Relaxed structures from a DFT study of CH3CH(CH2)CH3 adsorbed on Al-terminated RuAl(100)

They can include metastable forms and reference structures, such as a clean host or a free molecule. Learned potentials proposed many of the starting structures, and made any amorphous part.

A slab (Al48C4H9Ru36), relaxed in rev-vdW-DF2 with the first 48 atoms held:
97
Lattice="10.7907 0 0 -4.1503 9.9606 0 0 0 27.5" pbc="T T F"
Al 0 0 6
Al 4.15 0.83 6
Al 8.3 1.66 6
Al 1.66 2.49 6
Al 5.81 3.32 6
Al -0.83 4.15 6
Al 3.32 4.98 6
Al 7.471 5.81 6
Al 0.83 6.64 6
Al 4.98 7.471 6
Al -1.66 8.3 6
Al 2.49 9.131 6
Ru 2.075 0.415 7.496
Ru 6.225 1.245 7.496
Ru -0.415 2.075 7.496
Ru 3.735 2.905 7.496
Ru 7.886 3.735 7.496
Ru 1.245 4.565 7.496
Ru 5.395 5.395 7.496
Ru -1.245 6.225 7.496
Ru 2.905 7.056 7.496
Ru 7.055 7.886 7.496
Ru 0.415 8.716 7.496
Ru 4.565 9.546 7.496
Al 0 0 8.993
Al 4.15 0.83 8.993
Al 8.3 1.66 8.993
Al 1.66 2.49 8.993
Al 5.81 3.32 8.993
Al -0.83 4.15 8.993
Al 3.32 4.98 8.993
Al 7.471 5.81 8.993
Al 0.83 6.64 8.993
Al 4.98 7.471 8.993
Al -1.66 8.3 8.993
Al 2.49 9.131 8.993
Ru 2.075 0.415 10.489
Ru 6.225 1.245 10.489
Ru -0.415 2.075 10.489
Ru 3.735 2.905 10.489
Ru 7.886 3.735 10.489
Ru 1.245 4.565 10.489
Ru 5.395 5.395 10.489
Ru -1.245 6.225 10.489
Ru 2.905 7.056 10.489
Ru 7.055 7.886 10.489
Ru 0.415 8.716 10.489
Ru 4.565 9.546 10.489
Al 0 0 11.973
Al 4.159 0.833 11.972
Al 8.301 1.66 11.991
Al 1.649 2.486 11.973
Al 5.811 3.321 11.972
Al -0.833 4.145 11.972
Al 3.321 4.981 11.967
Al 7.471 5.799 11.973
Al 0.83 6.641 11.966
Al 4.98 7.48 11.972
Al -1.66 8.302 11.967
Al 2.493 9.134 11.973
Ru 2.083 0.415 13.53
Ru 6.247 1.251 13.533
Ru -0.439 2.069 13.54
Ru 3.724 2.907 13.526
Ru 7.889 3.711 13.54
Ru 1.244 4.567 13.523
Ru 5.392 5.402 13.53
Ru -1.243 6.226 13.522
Ru 2.903 7.056 13.526
Ru 7.061 7.876 13.527
Ru 0.416 8.714 13.525
Ru 4.561 9.569 13.536
Al 4.178 0.836 14.786
Al 1.635 2.485 14.789
Al 5.808 3.316 14.782
Al -0.834 4.145 14.792
Al 3.318 4.983 14.796
Al 7.476 5.785 14.789
Al 0.83 6.641 14.795
Al 4.975 7.497 14.783
Al -1.658 8.3 14.796
Al 2.492 9.135 14.802
Al 6.638 9.958 14.784
Al 8.295 1.649 15.085
H 2.829 9.685 16.829
C 8.143 1.557 17.113
H 7.585 2.461 17.419
H 9.153 1.667 17.548
H 5.122 9.05 17.589
C 7.467 0.306 17.681
H 5.565 1.264 18.136
C 4.314 9.29 18.301
C 6.308 0.616 18.629
H 3.83 8.346 18.602
H 1.647 9.66 18.964
H 4.779 9.739 19.193
H 6.678 1.151 19.519

A slab (Al48C4H9Ru36), relaxed in rev-vdW-DF2 with the first 48 atoms held:
97
Lattice="10.7907 0 0 -4.1503 9.9606 0 0 0 27.5" pbc="T T F"
Al 0 0 6
Al 4.15 0.83 6
Al 8.3 1.66 6
Al 1.66 2.49 6
Al 5.81 3.32 6
Al -0.83 4.15 6
Al 3.32 4.98 6
Al 7.471 5.81 6
Al 0.83 6.64 6
Al 4.98 7.471 6
Al -1.66 8.3 6
Al 2.49 9.131 6
Ru 2.075 0.415 7.496
Ru 6.225 1.245 7.496
Ru -0.415 2.075 7.496
Ru 3.735 2.905 7.496
Ru 7.886 3.735 7.496
Ru 1.245 4.565 7.496
Ru 5.395 5.395 7.496
Ru -1.245 6.225 7.496
Ru 2.905 7.056 7.496
Ru 7.055 7.886 7.496
Ru 0.415 8.716 7.496
Ru 4.565 9.546 7.496
Al 0 0 8.993
Al 4.15 0.83 8.993
Al 8.3 1.66 8.993
Al 1.66 2.49 8.993
Al 5.81 3.32 8.993
Al -0.83 4.15 8.993
Al 3.32 4.98 8.993
Al 7.471 5.81 8.993
Al 0.83 6.64 8.993
Al 4.98 7.471 8.993
Al -1.66 8.3 8.993
Al 2.49 9.131 8.993
Ru 2.075 0.415 10.489
Ru 6.225 1.245 10.489
Ru -0.415 2.075 10.489
Ru 3.735 2.905 10.489
Ru 7.886 3.735 10.489
Ru 1.245 4.565 10.489
Ru 5.395 5.395 10.489
Ru -1.245 6.225 10.489
Ru 2.905 7.056 10.489
Ru 7.055 7.886 10.489
Ru 0.415 8.716 10.489
Ru 4.565 9.546 10.489
Al 0.01 0.004 11.973
Al 4.15 0.83 11.991
Al 8.292 1.657 11.972
Al 1.66 2.49 11.972
Al 5.808 3.316 11.973
Al -0.83 4.149 11.967
Al 3.321 4.971 11.972
Al 7.47 5.81 11.966
Al 0.83 6.652 11.973
Al 4.979 7.47 11.967
Al -1.657 8.305 11.972
Al 2.49 9.13 11.973
Ru 2.099 0.42 13.539
Ru 6.203 1.239 13.536
Ru -0.423 2.076 13.53
Ru 3.738 2.883 13.534
Ru 7.884 3.737 13.526
Ru 1.239 4.575 13.526
Ru 5.397 5.395 13.525
Ru -1.247 6.225 13.523
Ru 2.909 7.048 13.53
Ru 7.056 7.884 13.522
Ru 0.411 8.739 13.539
Ru 4.576 9.543 13.527
Al 0.025 0.004 14.789
Al 8.274 1.654 14.784
Al 1.663 2.494 14.782
Al 5.807 3.316 14.803
Al -0.834 4.151 14.796
Al 3.325 4.952 14.786
Al 7.47 5.81 14.795
Al 0.825 6.666 14.789
Al 4.982 7.468 14.796
Al -1.657 8.306 14.792
Al 2.491 9.134 14.784
Al 4.157 0.838 15.083
H 5.429 2.782 16.822
C 4.206 0.988 17.112
H 3.157 1.09 17.446
H 4.558 0.022 17.518
H 6.903 0.985 17.709
C 5.052 2.132 17.68
H 3.38 3.488 18.009
C 6.32 1.642 18.376
C 4.253 3.096 18.556
H 6.967 2.478 18.685
H 4.864 3.951 18.887
H 6.058 1.057 19.273
H 3.877 2.573 19.451

A slab (Al48C4H9Ru36), relaxed in rev-vdW-DF2 with the first 48 atoms held:
97
Lattice="10.7907 0 0 -4.1503 9.9606 0 0 0 27.5" pbc="T T F"
Al 0 0 6
Al 4.15 0.83 6
Al 8.3 1.66 6
Al 1.66 2.49 6
Al 5.81 3.32 6
Al -0.83 4.15 6
Al 3.32 4.98 6
Al 7.471 5.81 6
Al 0.83 6.64 6
Al 4.98 7.471 6
Al -1.66 8.3 6
Al 2.49 9.131 6
Ru 2.075 0.415 7.496
Ru 6.225 1.245 7.496
Ru -0.415 2.075 7.496
Ru 3.735 2.905 7.496
Ru 7.886 3.735 7.496
Ru 1.245 4.565 7.496
Ru 5.395 5.395 7.496
Ru -1.245 6.225 7.496
Ru 2.905 7.056 7.496
Ru 7.055 7.886 7.496
Ru 0.415 8.716 7.496
Ru 4.565 9.546 7.496
Al 0 0 8.993
Al 4.15 0.83 8.993
Al 8.3 1.66 8.993
Al 1.66 2.49 8.993
Al 5.81 3.32 8.993
Al -0.83 4.15 8.993
Al 3.32 4.98 8.993
Al 7.471 5.81 8.993
Al 0.83 6.64 8.993
Al 4.98 7.471 8.993
Al -1.66 8.3 8.993
Al 2.49 9.131 8.993
Ru 2.075 0.415 10.489
Ru 6.225 1.245 10.489
Ru -0.415 2.075 10.489
Ru 3.735 2.905 10.489
Ru 7.886 3.735 10.489
Ru 1.245 4.565 10.489
Ru 5.395 5.395 10.489
Ru -1.245 6.225 10.489
Ru 2.905 7.056 10.489
Ru 7.055 7.886 10.489
Ru 0.415 8.716 10.489
Ru 4.565 9.546 10.489
Al 0.011 0.004 11.973
Al 4.15 0.83 11.992
Al 8.291 1.657 11.972
Al 1.66 2.49 11.972
Al 5.808 3.316 11.973
Al -0.83 4.149 11.967
Al 3.321 4.971 11.973
Al 7.47 5.81 11.966
Al 0.829 6.652 11.973
Al 4.979 7.47 11.967
Al -1.657 8.305 11.972
Al 2.49 9.13 11.972
Ru 2.099 0.421 13.541
Ru 6.202 1.239 13.536
Ru -0.423 2.076 13.529
Ru 3.739 2.882 13.534
Ru 7.884 3.737 13.525
Ru 1.239 4.575 13.526
Ru 5.397 5.395 13.526
Ru -1.247 6.225 13.523
Ru 2.909 7.047 13.53
Ru 7.056 7.883 13.522
Ru 0.411 8.739 13.539
Ru 4.576 9.543 13.526
Al 0.025 0.004 14.789
Al 8.275 1.655 14.782
Al 1.663 2.494 14.781
Al 5.807 3.316 14.803
Al -0.834 4.151 14.796
Al 3.325 4.952 14.787
Al 7.47 5.81 14.795
Al 0.825 6.666 14.789
Al 4.982 7.469 14.796
Al -1.657 8.306 14.792
Al 2.491 9.133 14.783
Al 4.159 0.837 15.087
H 5.447 2.771 16.861
C 4.162 1.02 17.114
H 3.119 1.255 17.396
H 6.881 0.819 17.492
H 4.38 0.035 17.567
C 5.11 2.074 17.696
C 6.395 1.46 18.247
H 3.562 3.493 18.276
H 7.118 2.231 18.557
C 4.443 2.999 18.716
H 6.167 0.829 19.122
H 5.134 3.78 19.071
H 4.101 2.418 19.587

A slab (Al48C4H9Ru36), relaxed in rev-vdW-DF2 with the first 48 atoms held:
97
Lattice="10.7907 0 0 -4.1503 9.9606 0 0 0 27.5" pbc="T T F"
Al 0 0 6
Al 4.15 0.83 6
Al 8.3 1.66 6
Al 1.66 2.49 6
Al 5.81 3.32 6
Al -0.83 4.15 6
Al 3.32 4.98 6
Al 7.471 5.81 6
Al 0.83 6.64 6
Al 4.98 7.471 6
Al -1.66 8.3 6
Al 2.49 9.131 6
Ru 2.075 0.415 7.496
Ru 6.225 1.245 7.496
Ru -0.415 2.075 7.496
Ru 3.735 2.905 7.496
Ru 7.886 3.735 7.496
Ru 1.245 4.565 7.496
Ru 5.395 5.395 7.496
Ru -1.245 6.225 7.496
Ru 2.905 7.056 7.496
Ru 7.055 7.886 7.496
Ru 0.415 8.716 7.496
Ru 4.565 9.546 7.496
Al 0 0 8.993
Al 4.15 0.83 8.993
Al 8.3 1.66 8.993
Al 1.66 2.49 8.993
Al 5.81 3.32 8.993
Al -0.83 4.15 8.993
Al 3.32 4.98 8.993
Al 7.471 5.81 8.993
Al 0.83 6.64 8.993
Al 4.98 7.471 8.993
Al -1.66 8.3 8.993
Al 2.49 9.131 8.993
Ru 2.075 0.415 10.489
Ru 6.225 1.245 10.489
Ru -0.415 2.075 10.489
Ru 3.735 2.905 10.489
Ru 7.886 3.735 10.489
Ru 1.245 4.565 10.489
Ru 5.395 5.395 10.489
Ru -1.245 6.225 10.489
Ru 2.905 7.056 10.489
Ru 7.055 7.886 10.489
Ru 0.415 8.716 10.489
Ru 4.565 9.546 10.489
Al 0 0.011 11.973
Al 4.149 0.829 11.967
Al 8.303 1.665 11.972
Al 1.66 2.49 11.972
Al 5.821 3.324 11.973
Al -0.83 4.15 11.991
Al 3.311 4.977 11.973
Al 7.47 5.81 11.973
Al 0.827 6.636 11.973
Al 4.98 7.469 11.967
Al -1.659 8.291 11.972
Al 2.49 9.13 11.966
Ru 2.079 0.408 13.529
Ru 6.226 1.243 13.523
Ru -0.419 2.099 13.54
Ru 3.746 2.903 13.526
Ru 7.909 3.741 13.539
Ru 1.223 4.56 13.534
Ru 5.387 5.396 13.53
Ru -1.241 6.202 13.537
Ru 2.904 7.057 13.526
Ru 7.05 7.894 13.527
Ru 0.418 8.714 13.526
Ru 4.563 9.545 13.522
Al -0.005 0.025 14.789
Al 4.152 0.827 14.796
Al 8.304 1.665 14.792
Al 1.662 2.494 14.781
Al 5.836 3.325 14.789
Al 3.292 4.974 14.787
Al 7.472 5.812 14.783
Al 0.827 6.635 14.803
Al 4.978 7.471 14.796
Al -1.655 8.274 14.783
Al 2.49 9.13 14.795
Al -0.827 4.16 15.086
H 0.48 6.08 16.855
C -0.666 4.235 17.113
H -0.07 3.349 17.401
H -1.857 6.683 17.522
H -1.666 4.08 17.56
C -0.032 5.503 17.693
H 1.865 4.584 18.241
C -1.071 6.465 18.265
H -0.618 7.421 18.574
C 1.088 5.22 18.695
H 1.566 6.149 19.047
H -1.561 6.015 19.144
H 0.688 4.684 19.571
